Relaxed structures from a DFT study of the aqueous oxidation of the Ge-Ge bond of Ge(GeH3)F2-GeH3 (a cluster model of germanium) by H2O2; 3 further explicit waters, multistep oxidation

They can include metastable forms and fragments. Learned potentials proposed many of the starting structures.

The reactants' complex (2 F, 3 Ge, 14 H and 5 O atoms, singlet), relaxed in B3LYP-D4 in a continuum of water:
24
pbc="F F F"
F 0.958 3.519 0.604
Ge 0.284 1.996 -0.152
F 0.874 0.927 1.205
Ge 1.749 1.673 -2.094
Ge -2.133 2.305 0.168
O -0.661 -0.382 -1.097
O 0.196 -1.436 -1.575
O 1.822 -1.526 0.599
O -0.055 -3.024 1.956
O -2.075 -1.62 0.772
H 2.466 3.011 -2.341
H 0.889 1.286 -3.303
H 2.763 0.571 -1.756
H -2.904 1.525 -0.904
H -2.477 1.795 1.576
H -2.408 3.813 0.052
H -1.238 -0.847 -0.419
H 0.88 -1.505 -0.857
H 2.785 -1.627 0.55
H 1.656 -0.606 0.893
H 0.024 -2.873 2.91
H 0.71 -2.548 1.556
H -1.396 -2.168 1.246
H -2.71 -2.257 0.411

The products' complex (2 F, 3 Ge, 14 H and 5 O atoms, singlet), relaxed in B3LYP-D4 in a continuum of water:
24
pbc="F F F"
F -0.198 -1.565 2.421
Ge 0.34 -0.179 1.424
F -0.108 0.994 2.796
Ge 2.67 0.515 1.19
Ge -2.364 1.506 0.927
O 0.663 -1.776 -0.043
O -1.049 0.332 0.395
O -0.138 1.139 -2.102
O 1.832 -0.738 -2.217
O -1.927 -1.95 -0.924
H 3.122 1.02 2.566
H 3.494 -0.688 0.72
H 2.671 1.642 0.15
H -3.031 0.935 2.184
H -1.718 2.878 1.153
H -3.302 1.495 -0.289
H -0.211 -2.085 -0.386
H -0.503 0.846 -1.234
H -0.846 0.97 -2.742
H 1.178 0.005 -2.277
H 1.151 -1.44 -0.849
H 2.678 -0.317 -2.003
H -1.847 -1.081 -0.469
H -2.558 -2.457 -0.391

An intermediate (2 F, 3 Ge, 14 H and 5 O atoms, singlet), relaxed in B3LYP-D4 in a continuum of water:
24
pbc="F F F"
F -1.264 0.453 2.205
Ge -1.351 0.122 0.246
F -1.201 -0.546 -1.584
Ge -3.758 -0.255 0.397
Ge -0.004 2.118 -0.173
O -0.326 -1.462 0.61
O -0.11 -1.778 2.007
O 1.989 -1.452 -0.447
O 3.451 0.354 0.69
O 1.164 -0.679 -2.737
H -4.415 0.949 1.096
H -4.371 -0.443 -1.002
H -3.992 -1.522 1.241
H -0.921 3.354 -0.113
H 0.679 2.052 -1.55
H 1.062 2.243 0.934
H 3.841 0.039 1.522
H -0.466 -0.964 2.449
H 2.561 -0.742 0.009
H 1.07 -1.468 0.022
H 0.233 -0.576 -2.411
H 2.894 1.11 0.945
H 1.776 -1.128 -1.402
H 1.457 0.22 -2.951
